Relaxed structures from a DFT study of Si on As's site at the Ga core of the 90° Shockley partial in GaAs (F-43m)

They can include metastable forms and reference structures, such as a clean host or a free molecule. Learned potentials proposed many of the starting structures, and made any amorphous part.

The defect in the dipole's cell (As287Ga288Si, charge +2, net moment 1 μB), relaxed in r2SCAN:
576
Lattice="19.6274 -19.6999 0.0151 21.968 19.6999 -0.0305 0 0 16.0337" pbc="T T T"
As 20.433 -16.823 0.024
Ga 22.713 -15.978 0.027
As 15.681 -13.542 0.017
As 22.615 -13.526 0.018
Ga 17.999 -12.715 0.018
Ga 24.887 -12.653 0.01
As 10.984 -10.263 0.026
As 17.97 -10.256 0.008
As 24.873 -10.215 0.002
Ga 20.286 -9.433 0.006
Ga 29.509 -6.191 0.014
Ga 8.665 -6.054 0.023
As 29.567 -3.735 0.007
As 8.682 -3.56 0.029
Ga 3.836 -2.868 0.029
Ga 1.119 0.423 0.041
As 35.447 2.82 0.008
As 7.575 3.044 0.012
Ga 37.759 3.702 -0.004
As 16.661 6.125 -0.009
As 30.597 6.101 0.032
As 23.578 6.17 -0.008
Ga 32.936 6.948 0.003
Ga 18.967 6.958 -0.011
Ga 25.913 6.988 0
As 12.134 9.419 -0.014
As 19.011 9.413 -0.003
As 25.964 9.454 -0.001
Ga 14.432 10.209 0.021
Ga 21.313 10.252 -0.008
Ga 28.295 10.286 0.014
As 21.289 12.711 -0.008
As 28.303 12.766 0.001
Ga 16.697 13.462 -0.011
Ga 23.595 13.539 -0.008
As 23.497 15.998 -0.013
Ga 18.862 16.795 -0.015
As 3.475 -0.413 0.111
Ga 7.649 0.644 0.144
Ga 30.58 3.617 0.084
As 14.411 12.646 0.066
Ga 31.88 -3.015 0.214
As 32.436 -0.626 0.727
As 34.731 -0.62 1.745
Ga 10.904 0.638 1.73
As 12.281 -3.653 1.911
As 28.785 -0.471 1.941
As 14.981 -0.399 1.895
Ga 17.34 0.403 1.946
Ga 24.314 0.432 1.921
As 16.986 -16.823 2.02
Ga 19.286 -15.984 2.029
As 19.169 -13.534 2.02
As 26.026 -13.447 2.015
Ga 14.472 -12.76 2.022
Ga 21.468 -12.707 2.022
As 14.47 -10.281 2.014
As 21.438 -10.254 2.009
As 28.301 -10.226 1.991
Ga 30.616 -9.493 1.998
Ga 9.817 -9.404 2.032
Ga 16.803 -9.448 2.014
Ga 23.734 -9.418 2.01
As 30.61 -7.07 2.004
As 16.848 -6.98 2.01
As 23.768 -6.969 2
As 9.841 -6.909 2.025
Ga 19.181 -6.159 2.003
Ga 26.072 -6.16 1.997
Ga 12.199 -6.117 1.973
As 5.074 -3.654 2.031
As 19.306 -3.699 1.998
As 26.166 -3.706 1.989
Ga 35.115 -3.039 2.008
Ga 21.64 -2.859 1.988
Ga 28.472 -2.927 2.007
Ga 7.414 -2.804 2.042
Ga 14.667 -2.848 1.97
As 21.956 -0.411 1.965
Ga 39.287 0.427 1.983
As 17.663 2.849 1.976
As 4.224 2.889 2.023
As 24.62 2.877 1.977
As 10.863 3.038 1.988
Ga 34.154 3.566 2.012
Ga 19.983 3.691 1.979
Ga 26.998 3.672 1.992
Ga 6.443 3.832 2.033
Ga 13.188 3.76 1.964
As 20.108 6.146 1.991
As 27.081 6.141 1.998
As 34.099 6.065 1.999
As 13.243 6.193 1.987
Ga 29.431 6.94 2.041
Ga 15.55 6.963 1.995
Ga 22.423 6.987 1.993
Ga 8.687 7.051 1.959
As 15.574 9.402 2.017
As 22.473 9.445 1.997
As 29.463 9.428 2.017
Ga 17.866 10.229 2.001
Ga 24.792 10.275 1.999
As 17.838 12.678 2.004
As 24.782 12.739 1.997
Ga 20.125 13.518 1.996
Ga 27.105 13.576 2.002
As 20.021 15.972 1.987
Ga 22.303 16.812 1.989
As 21.982 19.27 2.005
Ga 32.898 -6.299 2.112
Ga 4.656 0.45 2.097
As 31.704 2.771 2.137
As 32.862 -3.871 2.239
As 7.112 -0.33 2.273
Ga 31.032 0.397 2.45
As 11.684 -0.4 3.791
Ga 11.16 -2.825 3.93
As 38.089 -0.435 3.924
Ga 27.639 0.408 3.895
Ga 35.701 0.411 3.884
As 20.438 -16.826 4.033
As 15.677 -13.554 4.022
As 22.612 -13.535 4.029
Ga 17.997 -12.725 4.022
Ga 24.889 -12.685 4.037
As 10.982 -10.273 4.03
As 17.974 -10.267 4.014
As 24.858 -10.248 4.017
Ga 27.154 -9.455 4.002
Ga 13.312 -9.424 4.017
Ga 20.289 -9.441 4.013
As 20.33 -6.984 4.002
As 27.159 -7.026 4.002
As 13.343 -6.942 4.002
Ga 29.471 -6.325 4.007
Ga 15.689 -6.131 4.008
Ga 22.641 -6.148 4.002
Ga 8.677 -6.034 4.035
As 29.464 -3.912 3.995
As 36.249 -3.771 4.031
As 15.789 -3.659 4.007
As 22.759 -3.693 3.99
As 8.695 -3.519 4.048
Ga 3.82 -2.88 4.027
Ga 18.159 -2.862 3.997
Ga 25.073 -2.868 3.989
As 18.433 -0.411 3.986
As 25.336 -0.416 3.96
Ga 1.151 0.424 4.014
Ga 14.008 0.42 3.963
Ga 20.81 0.422 3.973
As 28.139 2.831 4.019
As 14.262 2.873 3.961
As 21.118 2.869 3.98
As 35.417 2.851 4
As 7.536 3.035 4.04
Ga 16.566 3.689 3.981
Ga 23.462 3.703 3.981
Ga 37.756 3.69 3.986
Ga 9.784 3.906 4.014
As 16.667 6.138 3.999
As 23.58 6.163 3.992
As 9.819 6.308 3.974
Ga 32.937 6.933 4.012
Ga 12.131 7.024 3.99
Ga 18.972 6.962 3.995
Ga 25.915 6.985 3.998
As 12.131 9.448 4.001
As 19.012 9.413 4.001
As 25.966 9.455 4.001
Ga 14.442 10.195 4.03
Ga 21.312 10.252 4.001
Ga 28.299 10.291 4.013
As 21.285 12.708 3.999
As 28.31 12.777 4.006
Ga 16.697 13.479 4.016
Ga 23.59 13.534 3.998
As 23.485 15.99 3.992
Ga 18.865 16.813 3.984
Ga 22.718 -15.983 4.05
As 3.49 -0.419 4.058
Ga 30.564 3.608 4.132
As 30.591 6.094 4.074
As 14.43 12.622 4.074
Ga 31.674 -3.04 4.241
Ga 8.063 0.669 4.394
As 31.153 -0.637 4.769
Ga 10.29 0.658 5.445
As 28.847 -0.618 5.754
As 34.786 -0.485 5.931
Ga 39.266 0.414 5.938
As 10.917 2.978 5.938
As 16.962 -16.834 6.025
Ga 19.27 -16 6.035
As 19.159 -13.547 6.029
Ga 14.51 -12.722 6.027
Ga 21.461 -12.718 6.033
As 14.491 -10.257 6.015
As 21.431 -10.265 6.02
As 28.3 -10.221 6.014
Ga 30.612 -9.475 6.025
Ga 9.817 -9.413 6.035
Ga 16.818 -9.437 6.014
Ga 23.726 -9.427 6.019
As 16.861 -6.976 5.999
As 23.756 -6.981 6.009
As 30.609 -7.047 6.033
As 9.832 -6.919 6.037
Ga 19.191 -6.156 6.002
Ga 26.06 -6.188 6.007
Ga 12.181 -6.092 6.013
As 5.015 -3.702 6.032
As 19.317 -3.698 5.988
As 26.128 -3.745 6.002
As 12.234 -3.6 6.01
Ga 28.429 -3.022 5.98
Ga 21.649 -2.859 5.992
Ga 35.09 -2.948 6.018
Ga 7.321 -2.83 6.04
Ga 14.64 -2.826 6.029
As 21.942 -0.41 5.975
Ga 17.32 0.418 6.017
Ga 24.275 0.443 5.974
As 4.22 2.885 6.046
As 17.672 2.86 5.989
As 24.598 2.885 5.994
Ga 19.998 3.692 5.989
Ga 26.962 3.698 5.994
Ga 34.234 3.682 6.042
Ga 13.203 3.754 5.957
As 20.111 6.147 5.998
As 34.152 6.144 6.015
As 13.249 6.188 5.985
As 27.067 6.158 6.01
Ga 15.554 6.969 6.007
Ga 22.427 6.978 5.998
Ga 29.413 6.965 6.049
Ga 8.684 7.054 5.996
As 15.577 9.406 6.033
As 22.468 9.435 6.004
As 29.454 9.443 6.026
Ga 17.874 10.223 6.006
Ga 24.786 10.255 6.006
As 17.85 12.668 6.008
As 24.761 12.716 6.004
Ga 20.129 13.528 6.002
Ga 27.077 13.539 6.006
As 20.025 15.986 5.992
Ga 22.309 16.823 5.997
As 22.001 19.283 5.983
As 26.03 -13.476 6.05
Ga 32.906 -6.288 6.088
As 14.914 -0.364 6.095
Ga 4.492 0.431 6.11
Ga 6.465 3.79 6.066
As 32.875 -3.856 6.17
As 6.783 -0.411 6.174
As 31.904 2.82 6.152
Ga 32.555 0.44 6.46
As 10.275 -0.394 7.715
Ga 10.855 -2.819 7.935
As 25.488 -0.411 7.917
Ga 27.887 0.422 7.887
Ga 35.942 0.385 7.887
As 20.428 -16.828 8.045
As 15.682 -13.549 8.033
As 22.615 -13.532 8.039
Ga 17.999 -12.72 8.033
Ga 24.89 -12.661 8.04
As 10.981 -10.265 8.043
As 17.974 -10.262 8.021
As 24.873 -10.22 8.025
Ga 13.316 -9.44 8.019
Ga 20.288 -9.435 8.021
Ga 27.172 -9.406 8.014
As 13.361 -6.965 7.994
As 20.331 -6.977 8.01
As 27.2 -6.966 8.016
Ga 15.708 -6.162 8.004
Ga 29.51 -6.192 8.03
Ga 8.61 -6.126 8.043
Ga 22.642 -6.141 8.011
As 36.242 -3.795 8.006
As 15.834 -3.701 7.987
As 22.766 -3.683 7.999
As 29.568 -3.736 8.024
Ga 18.192 -2.879 7.995
Ga 25.084 -2.853 7.999
As 18.512 -0.431 7.97
As 38.244 -0.441 7.977
Ga 20.839 0.426 7.974
As 35.445 2.818 8.024
As 7.622 2.901 8.032
As 21.124 2.872 7.996
As 28.172 2.86 7.976
As 14.304 3.016 7.998
Ga 16.625 3.74 7.996
Ga 23.46 3.712 7.999
Ga 37.758 3.697 8.013
Ga 9.852 3.816 7.956
As 30.595 6.101 8.048
As 9.83 6.24 7.979
As 16.693 6.177 8.011
As 23.573 6.165 8.008
Ga 32.935 6.946 8.02
Ga 12.132 7 7.993
Ga 18.995 6.987 8.006
Ga 25.907 6.977 8.016
As 12.135 9.424 8.002
As 19.021 9.433 8.015
As 25.949 9.439 8.016
Ga 14.435 10.212 8.038
Ga 21.321 10.262 8.009
Ga 28.276 10.257 8.031
As 21.289 12.718 8.009
As 28.259 12.726 8.019
Ga 16.699 13.465 8.006
Ga 23.594 13.54 8.01
As 23.49 15.997 8.006
Ga 18.866 16.796 8.002
Ga 22.709 -15.986 8.056
As 8.528 -3.658 8.053
Ga 3.825 -2.868 8.05
As 3.469 -0.416 8.138
Ga 1.12 0.417 8.062
Ga 30.579 3.616 8.1
As 14.412 12.649 8.082
Ga 31.881 -3.015 8.231
Ga 7.938 0.436 8.155
Ga 13.939 0.623 8.161
As 32.437 -0.626 8.744
Ga 11.534 0.649 9.495
As 34.732 -0.621 9.762
As 12.248 -3.602 9.886
Ga 24.32 0.434 9.932
As 16.983 -16.825 10.039
Ga 19.282 -15.987 10.047
As 19.167 -13.537 10.038
As 26.038 -13.494 10.023
Ga 14.472 -12.766 10.035
Ga 21.466 -12.708 10.037
As 14.473 -10.288 10.023
As 21.437 -10.254 10.026
As 28.3 -10.23 10.008
Ga 16.805 -9.455 10.024
Ga 30.614 -9.494 10.015
Ga 23.732 -9.413 10.024
As 30.61 -7.07 10.021
As 16.855 -6.989 10.013
As 23.767 -6.964 10.016
As 9.834 -6.911 10.042
Ga 19.186 -6.163 10.013
Ga 26.071 -6.155 10.016
Ga 12.186 -6.091 9.967
As 19.318 -3.702 10.003
As 26.165 -3.702 10.007
Ga 35.116 -3.039 10.026
Ga 14.674 -2.858 9.968
Ga 21.649 -2.856 9.999
Ga 28.472 -2.926 10.023
As 28.782 -0.47 9.957
As 15.148 -0.424 10.004
As 21.966 -0.408 9.969
Ga 17.466 0.422 9.982
Ga 39.289 0.425 10.004
As 4.237 2.876 10.038
As 17.694 2.871 10.002
As 24.621 2.879 9.994
As 10.949 2.986 9.95
Ga 34.153 3.564 10.028
Ga 20.008 3.703 10.003
Ga 26.998 3.672 10.009
Ga 6.481 3.767 10.01
Ga 13.208 3.837 10.01
As 27.08 6.14 10.015
As 34.098 6.063 10.016
As 13.264 6.25 10.015
As 20.119 6.155 10.01
Ga 8.684 7.046 9.972
Ga 15.573 6.99 10.021
Ga 22.431 6.99 10.013
As 15.584 9.423 10.037
As 22.474 9.447 10.016
As 29.462 9.426 10.035
Ga 17.876 10.242 10.021
Ga 24.791 10.272 10.019
As 17.842 12.688 10.023
As 24.774 12.734 10.018
Ga 20.129 13.523 10.016
Ga 27.093 13.568 10.028
As 20.023 15.976 10.008
Ga 22.306 16.814 10.012
As 21.985 19.271 10.03
Ga 9.818 -9.406 10.052
Ga 32.898 -6.3 10.13
As 5.05 -3.667 10.058
Ga 7.369 -2.792 10.103
Ga 4.678 0.435 10.121
Ga 29.431 6.938 10.059
As 31.702 2.771 10.154
As 32.862 -3.871 10.256
As 7.078 -0.333 10.294
Ga 31.029 0.397 10.466
As 11.781 -0.374 11.723
Ga 11.209 -2.787 11.95
As 38.088 -0.435 11.943
Ga 27.637 0.409 11.913
Ga 35.701 0.41 11.901
As 20.44 -16.826 12.049
As 15.676 -13.554 12.038
As 22.612 -13.537 12.041
Ga 17.995 -12.724 12.037
Ga 24.891 -12.689 12.026
As 10.983 -10.274 12.048
As 17.972 -10.267 12.029
As 24.858 -10.25 12.024
Ga 27.153 -9.455 12.016
Ga 13.314 -9.427 12.017
Ga 20.287 -9.439 12.028
As 20.329 -6.982 12.018
As 27.158 -7.026 12.019
As 13.348 -6.947 11.986
Ga 29.47 -6.326 12.025
Ga 15.698 -6.15 12.01
Ga 22.639 -6.144 12.018
As 29.463 -3.912 12.013
As 15.812 -3.685 11.993
As 22.758 -3.69 12.008
Ga 18.178 -2.871 12
Ga 25.072 -2.865 12.007
As 18.51 -0.422 12.017
As 25.333 -0.413 11.979
Ga 1.156 0.424 12.042
Ga 14.076 0.404 12.014
Ga 20.861 0.424 11.996
As 28.138 2.831 12.037
As 14.275 2.873 11.98
As 21.13 2.874 12.007
As 35.416 2.851 12.017
As 7.572 2.993 12.035
Ga 16.571 3.691 12.006
Ga 23.469 3.707 12.003
Ga 37.754 3.69 12.004
Ga 9.82 3.86 11.978
As 16.676 6.142 12.02
As 23.585 6.167 12.013
As 9.832 6.276 11.965
Ga 32.937 6.933 12.029
Ga 12.13 7.037 12.015
Ga 18.979 6.965 12.014
Ga 25.919 6.989 12.017
As 19.015 9.416 12.02
As 12.129 9.458 12.022
As 25.97 9.459 12.02
Ga 21.315 10.254 12.021
Ga 28.303 10.297 12.031
As 21.287 12.709 12.02
As 28.319 12.784 12.025
Ga 16.698 13.48 12.035
Ga 23.591 13.535 12.021
As 23.487 15.991 12.018
Ga 18.864 16.814 12.003
Ga 22.721 -15.986 12.051
Ga 8.687 -6.017 12.056
As 36.248 -3.77 12.05
As 8.723 -3.5 12.065
Ga 3.821 -2.876 12.058
As 3.494 -0.417 12.081
Ga 30.563 3.608 12.15
As 30.59 6.094 12.092
Ga 14.443 10.199 12.051
As 14.43 12.625 12.093
Ga 31.673 -3.04 12.259
Ga 8.167 0.626 12.379
As 31.151 -0.637 12.785
Ga 10.396 0.599 13.493
As 28.845 -0.618 13.772
As 34.783 -0.484 13.948
As 10.914 2.975 13.93
As 16.963 -16.831 14.042
Ga 19.271 -15.996 14.049
As 19.158 -13.543 14.046
As 26.029 -13.457 14.044
Ga 14.509 -12.717 14.042
Ga 21.46 -12.715 14.044
As 14.489 -10.252 14.026
As 21.428 -10.262 14.036
As 28.304 -10.231 14.022
Ga 30.611 -9.472 14.045
Ga 16.817 -9.436 14.03
Ga 23.725 -9.428 14.028
As 16.858 -6.976 14.017
As 23.754 -6.982 14.024
Ga 19.188 -6.157 14.019
Ga 26.058 -6.189 14.024
Ga 12.207 -6.115 14.004
As 19.315 -3.7 14.008
As 26.126 -3.745 14.02
As 12.291 -3.65 13.995
Ga 28.427 -3.022 13.998
Ga 14.677 -2.865 14.012
Ga 21.648 -2.859 14.012
Ga 35.088 -2.947 14.036
As 21.953 -0.411 14.012
Ga 17.38 0.408 14.03
Ga 24.282 0.444 14.001
Ga 39.263 0.416 13.957
As 17.67 2.854 14.013
As 24.602 2.887 14.016
Ga 13.197 3.748 13.976
Ga 19.993 3.692 14.013
Ga 26.964 3.701 14.014
Ga 6.457 3.818 14.012
As 20.111 6.146 14.019
As 34.153 6.144 14.032
As 13.25 6.184 14
As 27.07 6.162 14.029
Ga 8.694 7.039 13.986
Ga 15.551 6.965 14.026
Ga 22.428 6.981 14.018
As 22.473 9.438 14.023
As 29.46 9.449 14.043
Ga 17.873 10.221 14.025
Ga 24.792 10.263 14.025
As 17.849 12.666 14.026
As 24.774 12.725 14.023
Ga 20.128 13.527 14.021
Ga 27.094 13.555 14.027
As 20.023 15.985 14.012
Ga 22.307 16.823 14.017
As 21.996 19.283 14.003
Ga 9.82 -9.404 14.054
As 30.608 -7.045 14.052
As 9.85 -6.91 14.05
Ga 32.905 -6.288 14.107
As 5.052 -3.684 14.055
Ga 7.38 -2.832 14.086
As 15.028 -0.418 14.071
Ga 4.513 0.436 14.122
As 4.225 2.889 14.05
Ga 34.233 3.683 14.059
Ga 29.416 6.97 14.068
As 15.577 9.403 14.051
As 32.874 -3.855 14.188
As 6.841 -0.397 14.175
As 31.904 2.821 14.169
Ga 32.553 0.44 14.476
Si 11.239 -0.333 15.637
As 25.489 -0.413 15.942
Ga 27.888 0.422 15.907
Ga 35.939 0.386 15.903
Ga 13.32 -9.439 16.036
Ga 27.175 -9.413 16.024
As 13.365 -6.97 16.012
As 20.325 -6.975 16.03
As 27.201 -6.971 16.029
Ga 15.709 -6.16 16.027
Ga 22.64 -6.144 16.029
As 36.239 -3.797 16.023
As 15.831 -3.703 16.016
As 22.761 -3.685 16.021
Ga 18.185 -2.882 16.016
Ga 25.08 -2.855 16.018
Ga 11.089 -2.716 15.966
As 18.505 -0.435 16.014
As 38.239 -0.441 15.993
Ga 13.678 0.433 15.955
Ga 20.831 0.423 16.008
As 14.221 2.862 15.992
As 21.122 2.87 16.016
As 28.174 2.859 15.995
Ga 16.54 3.671 16.013
Ga 23.459 3.715 16.018
Ga 9.867 3.825 15.951
As 9.825 6.247 15.99
Ga 12.133 6.993 16.006
